Relaxed structures from a DFT study of interstitial B at the 90° Shockley partial in Si (Fd-3m)

They can include metastable forms and reference structures, such as a clean host or a free molecule. Learned potentials proposed many of the starting structures, and made any amorphous part.

The defect in the dipole's cell (BSi576, charge -1), relaxed in r2SCAN:
577
Lattice="18.8433 -18.9121 -0.0004 21.0148 18.9121 -0.0003 0 0 15.3992" pbc="T T T"
Si 16.449 -12.998 0.026
Si 23.084 -12.994 0.044
Si 18.665 -12.21 0.029
Si 25.255 -12.159 0.044
Si 11.921 -9.869 0.018
Si 18.629 -9.85 -0.002
Si 25.22 -9.827 0.004
Si 7.476 -6.668 0.04
Si 9.704 -5.795 0.039
Si 35.341 2.754 0.037
Si 30.719 3.292 0.015
Si 30.714 5.735 0.022
Si 32.938 6.638 0.023
Si 26.254 9.047 0.009
Si 28.496 9.842 0.024
Si 21.752 12.21 0.017
Si 17.327 13.016 0.001
Si 23.969 12.993 0.034
Si 17.228 15.369 0.022
Si 19.409 16.166 0.044
Si 21.013 -16.154 0.078
Si 16.545 -15.358 0.051
Si 9.696 -3.377 0.062
Si 5.07 -2.753 0.09
Si 37.898 -0.393 0.091
Si 35.605 0.392 0.064
Si 8.651 2.9 0.129
Si 4.345 3.567 0.091
Si 23.874 15.353 0.063
Si 4.751 -0.395 0.238
Si 2.498 0.402 0.151
Si 9.099 0.622 0.526
Si 30.851 -0.321 0.925
Si 11.364 0.634 1.43
Si 15.736 -0.395 1.715
Si 13.144 -3.477 1.829
Si 32.742 -3.458 1.819
Si 15.442 -2.742 1.837
Si 28.742 -0.615 1.827
Si 17.994 0.398 1.797
Si 18.279 2.748 1.838
Si 11.777 2.916 1.791
Si 13.991 3.603 1.816
Si 15.315 -12.215 1.948
Si 21.938 -9.851 1.927
Si 15.288 -9.844 1.922
Si 28.52 -9.786 1.883
Si 17.519 -9.059 1.919
Si 10.811 -9.038 1.946
Si 24.132 -9.047 1.926
Si 30.732 -6.778 1.886
Si 17.549 -6.696 1.887
Si 24.14 -6.707 1.9
Si 13.079 -5.859 1.879
Si 19.779 -5.904 1.891
Si 26.342 -5.945 1.886
Si 32.862 -5.842 1.869
Si 26.378 -3.615 1.878
Si 19.88 -3.544 1.866
Si 28.588 -2.946 1.871
Si 22.111 -2.741 1.878
Si 34.947 -2.747 1.941
Si 22.354 -0.387 1.856
Si 24.594 0.406 1.869
Si 24.949 2.747 1.887
Si 20.517 3.55 1.865
Si 27.255 3.475 1.902
Si 14.052 5.942 1.854
Si 20.628 5.909 1.884
Si 27.331 5.853 1.919
Si 29.598 6.598 1.943
Si 16.254 6.72 1.866
Si 22.863 6.697 1.902
Si 9.688 6.809 1.872
Si 29.61 9.011 1.946
Si 16.271 9.068 1.884
Si 22.897 9.06 1.919
Si 11.906 9.819 1.881
Si 25.131 9.84 1.935
Si 18.472 9.862 1.903
Si 18.432 12.217 1.921
Si 20.634 13.004 1.939
Si 17.695 -16.144 1.978
Si 19.893 -15.353 1.992
Si 13.087 -13.022 1.954
Si 19.785 -12.998 1.959
Si 21.981 -12.203 1.962
Si 10.824 -6.631 1.953
Si 6.32 -5.895 1.969
Si 6.249 -3.521 2.002
Si 8.468 -2.652 2.021
Si 1.411 -0.402 2.05
Si 39.013 0.407 2.003
Si 31.945 2.674 2.009
Si 5.446 2.769 2.026
Si 34.181 3.519 1.968
Si 7.572 3.665 2.041
Si 7.511 5.997 1.975
Si 25.107 12.211 1.956
Si 20.533 15.361 1.963
Si 22.733 16.149 1.988
Si 34.629 -0.404 2.06
Si 5.823 0.422 2.185
Si 8.097 -0.312 2.381
Si 32.377 0.361 2.439
Si 12.373 -0.303 3.429
Si 14.665 0.408 3.614
Si 12.021 -2.647 3.744
Si 19.062 -0.397 3.74
Si 14.995 2.753 3.734
Si 10.775 3.766 3.742
Si 18.636 -9.842 3.848
Si 14.165 -9.052 3.843
Si 20.849 -9.049 3.849
Si 27.42 -9.042 3.814
Si 14.192 -6.671 3.81
Si 20.875 -6.691 3.821
Si 27.417 -6.723 3.812
Si 29.637 -6.043 3.805
Si 16.445 -5.903 3.807
Si 23.087 -5.889 3.824
Si 29.637 -3.739 3.801
Si 16.542 -3.539 3.772
Si 23.182 -3.534 3.806
Si 18.801 -2.75 3.787
Si 25.4 -2.747 3.807
Si 25.666 -0.395 3.787
Si 27.929 0.322 3.801
Si 21.31 0.409 3.784
Si 28.371 2.662 3.832
Si 21.599 2.76 3.794
Si 17.216 3.546 3.763
Si 23.862 3.546 3.817
Si 17.32 5.905 3.787
Si 23.967 5.908 3.83
Si 10.781 6.072 3.784
Si 19.537 6.702 3.809
Si 26.225 6.667 3.848
Si 12.999 6.751 3.784
Si 12.999 9.072 3.804
Si 19.568 9.061 3.826
Si 21.785 9.849 3.844
Si 15.181 9.888 3.792
Si 15.135 12.239 3.79
Si 17.331 13.012 3.844
Si 21.015 -16.152 3.923
Si 16.566 -15.346 3.899
Si 16.461 -12.987 3.876
Si 23.086 -12.99 3.892
Si 18.675 -12.201 3.879
Si 25.257 -12.155 3.893
Si 11.926 -9.856 3.871
Si 25.224 -9.821 3.854
Si 7.475 -6.666 3.889
Si 9.703 -5.794 3.889
Si 9.694 -3.377 3.911
Si 5.071 -2.753 3.936
Si 31.765 -2.842 3.873
Si 37.982 -0.388 3.94
Si 35.738 0.413 3.949
Si 35.37 2.765 3.899
Si 30.719 3.376 3.912
Si 4.346 3.569 3.938
Si 30.712 5.789 3.889
Si 32.947 6.656 3.881
Si 26.254 9.048 3.861
Si 28.495 9.845 3.873
Si 21.753 12.209 3.862
Si 23.97 12.992 3.881
Si 17.224 15.36 3.862
Si 23.875 15.353 3.909
Si 19.41 16.162 3.882
Si 2.501 0.403 3.979
Si 8.65 2.901 3.978
Si 4.752 -0.394 4.075
Si 31.328 -0.585 4.356
Si 9.095 0.622 4.376
Si 11.358 0.633 5.28
Si 29.139 -0.588 5.57
Si 15.738 -0.393 5.569
Si 11.776 2.915 5.641
Si 28.519 -9.788 5.735
Si 30.734 -6.769 5.735
Si 17.556 -6.689 5.738
Si 13.08 -5.855 5.73
Si 19.787 -5.897 5.742
Si 26.372 -5.907 5.737
Si 26.441 -3.566 5.73
Si 13.142 -3.473 5.68
Si 19.893 -3.537 5.717
Si 28.663 -2.88 5.722
Si 15.44 -2.739 5.688
Si 22.129 -2.734 5.731
Si 22.401 -0.383 5.709
Si 17.997 0.4 5.655
Si 24.659 0.403 5.737
Si 24.97 2.748 5.741
Si 18.28 2.751 5.69
Si 13.989 3.603 5.665
Si 20.518 3.551 5.719
Si 14.052 5.943 5.702
Si 20.628 5.911 5.735
Si 16.252 6.726 5.706
Si 9.687 6.807 5.722
Si 16.269 9.076 5.717
Si 11.902 9.825 5.729
Si 18.474 9.859 5.749
Si 17.714 -16.138 5.827
Si 19.907 -15.344 5.841
Si 13.104 -13.012 5.806
Si 19.796 -12.988 5.808
Si 15.328 -12.204 5.798
Si 21.991 -12.192 5.811
Si 15.297 -9.835 5.772
Si 21.95 -9.838 5.777
Si 17.527 -9.051 5.769
Si 10.812 -9.029 5.799
Si 24.145 -9.028 5.776
Si 24.167 -6.684 5.75
Si 10.824 -6.624 5.804
Si 32.918 -5.968 5.754
Si 6.318 -5.894 5.819
Si 32.868 -3.644 5.767
Si 35.003 -2.758 5.803
Si 39.082 0.418 5.849
Si 31.985 2.659 5.838
Si 27.276 3.475 5.771
Si 34.199 3.531 5.82
Si 27.338 5.855 5.776
Si 7.51 5.997 5.825
Si 29.595 6.629 5.806
Si 22.864 6.697 5.756
Si 29.607 9.03 5.802
Si 22.896 9.06 5.771
Si 25.131 9.838 5.789
Si 18.437 12.211 5.765
Si 25.106 12.211 5.806
Si 20.638 13.002 5.785
Si 20.535 15.356 5.805
Si 22.736 16.148 5.833
Si 6.246 -3.519 5.852
Si 8.465 -2.652 5.87
Si 1.454 -0.399 5.896
Si 34.724 -0.4 5.896
Si 5.442 2.769 5.875
Si 7.569 3.664 5.89
Si 5.811 0.42 6.034
Si 32.481 0.335 6.08
Si 8.089 -0.312 6.23
Si 12.367 -0.302 7.278
Si 14.657 0.41 7.461
Si 16.544 -3.536 7.619
Si 18.803 -2.746 7.634
Si 12.019 -2.646 7.595
Si 19.082 -0.394 7.59
Si 25.822 -0.376 7.623
Si 28.186 0.27 7.645
Si 21.344 0.406 7.636
Si 14.993 2.755 7.583
Si 21.609 2.759 7.645
Si 17.212 3.554 7.61
Si 10.773 3.762 7.591
Si 17.316 5.914 7.634
Si 10.779 6.068 7.633
Si 12.997 6.749 7.632
Si 16.581 -15.339 7.748
Si 16.473 -12.98 7.725
Si 23.088 -12.987 7.743
Si 18.684 -12.193 7.728
Si 25.259 -12.151 7.744
Si 11.932 -9.85 7.72
Si 18.645 -9.834 7.698
Si 25.229 -9.816 7.704
Si 14.17 -9.046 7.693
Si 20.858 -9.04 7.698
Si 27.423 -9.033 7.663
Si 7.471 -6.661 7.742
Si 14.195 -6.666 7.659
Si 20.888 -6.681 7.669
Si 27.429 -6.711 7.662
Si 29.645 -6.021 7.657
Si 16.448 -5.899 7.656
Si 23.103 -5.875 7.672
Si 9.701 -5.792 7.74
Si 29.671 -3.713 7.659
Si 23.216 -3.519 7.653
Si 31.816 -2.862 7.696
Si 25.44 -2.716 7.654
Si 28.422 2.64 7.68
Si 35.394 2.766 7.743
Si 30.75 3.386 7.733
Si 23.875 3.54 7.67
Si 30.729 5.795 7.727
Si 23.971 5.904 7.682
Si 19.535 6.704 7.658
Si 26.229 6.661 7.705
Si 32.959 6.666 7.728
Si 26.255 9.045 7.715
Si 12.999 9.07 7.651
Si 19.566 9.062 7.676
Si 15.2 9.838 7.659
Si 21.783 9.851 7.694
Si 28.492 9.852 7.728
Si 15.174 12.166 7.672
Si 21.751 12.211 7.713
Si 17.349 12.997 7.697
Si 23.968 12.994 7.732
Si 17.262 15.346 7.718
Si 19.438 16.158 7.737
Si 21.016 -16.15 7.777
Si 9.692 -3.375 7.762
Si 5.069 -2.753 7.787
Si 38.054 -0.387 7.775
Si 2.5 0.404 7.847
Si 35.845 0.423 7.762
Si 8.647 2.899 7.828
Si 4.347 3.571 7.79
Si 23.872 15.355 7.759
Si 31.402 -0.569 7.921
Si 4.751 -0.394 7.935
Si 9.089 0.62 8.227
Si 11.354 0.632 9.131
Si 15.732 -0.393 9.411
Si 13.142 -3.474 9.529
Si 15.44 -2.739 9.535
Si 17.988 0.404 9.489
Si 18.277 2.755 9.536
Si 11.774 2.914 9.491
Si 13.987 3.602 9.515
Si 15.335 -12.199 9.646
Si 15.301 -9.832 9.62
Si 21.953 -9.835 9.627
Si 28.52 -9.79 9.581
Si 10.813 -9.031 9.647
Si 17.53 -9.048 9.618
Si 24.149 -9.022 9.625
Si 30.735 -6.772 9.582
Si 17.559 -6.686 9.585
Si 24.176 -6.675 9.599
Si 32.926 -5.988 9.596
Si 13.079 -5.856 9.579
Si 19.79 -5.894 9.588
Si 26.382 -5.888 9.585
Si 32.875 -3.67 9.597
Si 19.896 -3.535 9.559
Si 26.469 -3.541 9.58
Si 28.698 -2.845 9.587
Si 35.008 -2.77 9.638
Si 22.133 -2.732 9.568
Si 29.311 -0.572 9.6
Si 22.455 -0.387 9.553
Si 24.744 0.386 9.575
Si 32.647 0.374 9.577
Si 24.99 2.736 9.59
Si 32.011 2.668 9.64
Si 27.297 3.441 9.616
Si 20.516 3.554 9.563
Si 27.349 5.831 9.625
Si 14.05 5.942 9.552
Si 20.625 5.913 9.584
Si 29.602 6.619 9.648
Si 16.255 6.714 9.568
Si 22.861 6.7 9.602
Si 9.686 6.805 9.57
Si 29.609 9.023 9.65
Si 16.277 9.058 9.59
Si 22.894 9.063 9.62
Si 11.901 9.823 9.577
Si 25.128 9.842 9.637
Si 18.476 9.854 9.605
Si 18.442 12.206 9.625
Si 20.641 13.002 9.643
Si 17.71 -16.14 9.684
Si 19.904 -15.345 9.695
Si 13.114 -13.006 9.652
Si 19.795 -12.988 9.66
Si 21.991 -12.191 9.662
Si 10.823 -6.626 9.653
Si 6.316 -5.892 9.672
Si 6.243 -3.519 9.705
Si 8.463 -2.652 9.722
Si 34.827 -0.403 9.674
Si 39.06 0.414 9.732
Si 5.441 2.768 9.727
Si 34.214 3.54 9.661
Si 7.569 3.663 9.741
Si 7.509 5.995 9.674
Si 25.104 12.213 9.657
Si 20.543 15.357 9.667
Si 22.74 16.149 9.691
Si 1.44 -0.399 9.767
Si 5.809 0.42 9.891
Si 8.087 -0.313 10.085
Si 12.369 -0.303 11.127
Si 31.426 -0.549 11.241
Si 14.66 0.409 11.31
Si 12.02 -2.647 11.445
Si 19.068 -0.395 11.418
Si 21.322 0.408 11.446
Si 14.993 2.754 11.433
Si 10.773 3.763 11.441
Si 18.638 -9.841 11.547
Si 14.167 -9.052 11.541
Si 20.851 -9.047 11.547
Si 27.421 -9.039 11.509
Si 14.193 -6.67 11.508
Si 20.88 -6.688 11.517
Si 27.423 -6.719 11.506
Si 29.642 -6.034 11.508
Si 16.446 -5.902 11.504
Si 23.093 -5.884 11.519
Si 29.654 -3.73 11.517
Si 16.543 -3.539 11.466
Si 23.192 -3.527 11.494
Si 31.794 -2.853 11.481
Si 18.802 -2.748 11.476
Si 25.409 -2.731 11.494
Si 25.812 -0.396 11.528
Si 28.177 0.23 11.547
Si 28.422 2.609 11.549
Si 21.605 2.759 11.485
Si 17.214 3.548 11.464
Si 23.87 3.542 11.503
Si 17.318 5.907 11.494
Si 23.97 5.905 11.524
Si 10.779 6.069 11.483
Si 12.997 6.749 11.482
Si 19.535 6.703 11.51
Si 26.229 6.661 11.541
Si 12.998 9.07 11.501
Si 19.567 9.061 11.532
Si 15.194 9.849 11.519
Si 21.783 9.851 11.547
Si 15.161 12.184 11.535
Si 17.342 13 11.55
Si 21.013 -16.152 11.631
Si 16.565 -15.348 11.602
Si 16.463 -12.989 11.577
Si 23.086 -12.991 11.594
Si 18.675 -12.201 11.58
Si 25.257 -12.155 11.593
Si 11.93 -9.858 11.568
Si 25.226 -9.82 11.552
Si 7.473 -6.666 11.592
Si 9.702 -5.794 11.59
Si 9.693 -3.376 11.612
Si 5.069 -2.752 11.642
Si 35.373 2.757 11.595
Si 30.749 3.352 11.566
Si 4.345 3.568 11.642
Si 30.728 5.77 11.564
Si 32.953 6.656 11.572
Si 26.255 9.044 11.558
Si 28.495 9.844 11.577
Si 21.751 12.211 11.569
Si 23.968 12.995 11.586
Si 17.251 15.349 11.566
Si 23.872 15.355 11.616
Si 19.427 16.16 11.593
Si 37.989 -0.389 11.655
Si 2.492 0.402 11.71
Si 35.751 0.405 11.653
Si 8.649 2.899 11.678
Si 4.746 -0.394 11.792
Si 9.093 0.621 12.077
Si 11.359 0.633 12.981
Si 15.738 -0.394 13.26
Si 32.251 0.202 13.306
Si 17.997 0.398 13.337
Si 11.775 2.915 13.341
Si 28.517 -9.79 13.431
Si 30.726 -6.779 13.433
Si 17.549 -6.697 13.434
Si 24.14 -6.712 13.448
Si 13.079 -5.858 13.428
Si 19.78 -5.903 13.436
Si 26.339 -5.95 13.432
Si 26.362 -3.624 13.417
Si 32.844 -3.604 13.426
Si 13.143 -3.476 13.378
Si 19.884 -3.543 13.408
Si 28.561 -2.966 13.43
Si 15.442 -2.741 13.384
Si 22.116 -2.739 13.415
Si 22.364 -0.386 13.381
Si 24.608 0.402 13.374
Si 18.28 2.749 13.386
Si 24.962 2.742 13.432
Si 20.517 3.55 13.41
Si 27.272 3.464 13.444
Si 13.989 3.602 13.365
Si 14.051 5.942 13.403
Si 20.628 5.909 13.433
Si 16.254 6.719 13.422
Si 22.863 6.697 13.449
Si 9.686 6.806 13.42
Si 16.271 9.067 13.447
Si 11.901 9.818 13.429
Si 17.697 -16.145 13.535
Si 19.894 -15.353 13.547
Si 13.083 -13.039 13.499
Si 19.785 -12.998 13.511
Si 15.31 -12.222 13.495
Si 21.981 -12.204 13.513
Si 21.937 -9.853 13.477
Si 15.287 -9.849 13.47
Si 17.518 -9.061 13.467
Si 24.13 -9.05 13.474
Si 10.811 -9.037 13.496
Si 10.823 -6.63 13.502
Si 6.319 -5.894 13.521
Si 32.895 -5.943 13.451
Si 34.989 -2.757 13.484
Si 34.569 -0.424 13.502
Si 31.951 2.577 13.481
Si 34.159 3.497 13.506
Si 27.337 5.844 13.466
Si 7.509 5.995 13.524
Si 29.603 6.595 13.492
Si 29.611 9.008 13.499
Si 22.896 9.06 13.469
Si 25.13 9.839 13.484
Si 18.473 9.86 13.458
Si 18.434 12.214 13.479
Si 25.106 12.211 13.506
Si 20.635 13.004 13.495
Si 20.532 15.36 13.52
Si 22.731 16.149 13.545
Si 6.247 -3.52 13.555
Si 8.466 -2.652 13.572
Si 29.081 -0.708 13.598
Si 1.418 -0.402 13.625
Si 39.025 0.407 13.593
Si 5.444 2.768 13.577
Si 7.57 3.663 13.591
Si 5.816 0.421 13.74
Si 8.093 -0.312 13.934
B 30.953 -0.736 14.473
Si 12.374 -0.304 14.976
Si 31.625 -2.683 15.209
Si 14.665 0.408 15.159
Si 29.595 -3.768 15.342
Si 16.541 -3.542 15.317
Si 18.8 -2.752 15.33
Si 25.372 -2.767 15.347
Si 12.022 -2.647 15.294
Si 19.06 -0.399 15.279
Si 25.579 -0.413 15.32
Si 27.811 0.284 15.296
Si 21.308 0.408 15.312
Si 14.995 2.753 15.283
Si 21.598 2.759 15.338
Si 17.216 3.546 15.312
Si 10.775 3.766 15.291
Si 17.32 5.904 15.341
Si 10.78 6.071 15.333
Si 12.999 6.749 15.333
Si 14.16 -9.06 15.391
Si 20.842 -9.057 15.397
Si 27.415 -9.049 15.362
Si 14.19 -6.676 15.358
Si 20.865 -6.699 15.368
Si 27.408 -6.731 15.358
Si 29.632 -6.065 15.365
Si 16.443 -5.907 15.355
Si 23.075 -5.901 15.369
Si 23.16 -3.546 15.351
Si 28.349 2.615 15.38
Si 23.861 3.545 15.355
Si 23.968 5.907 15.375
Si 19.537 6.701 15.359
Si 26.225 6.667 15.39
Si 12.998 9.07 15.352
Si 19.567 9.061 15.379
Si 21.784 9.849 15.395
Si 15.184 9.874 15.369
Si 15.139 12.219 15.384
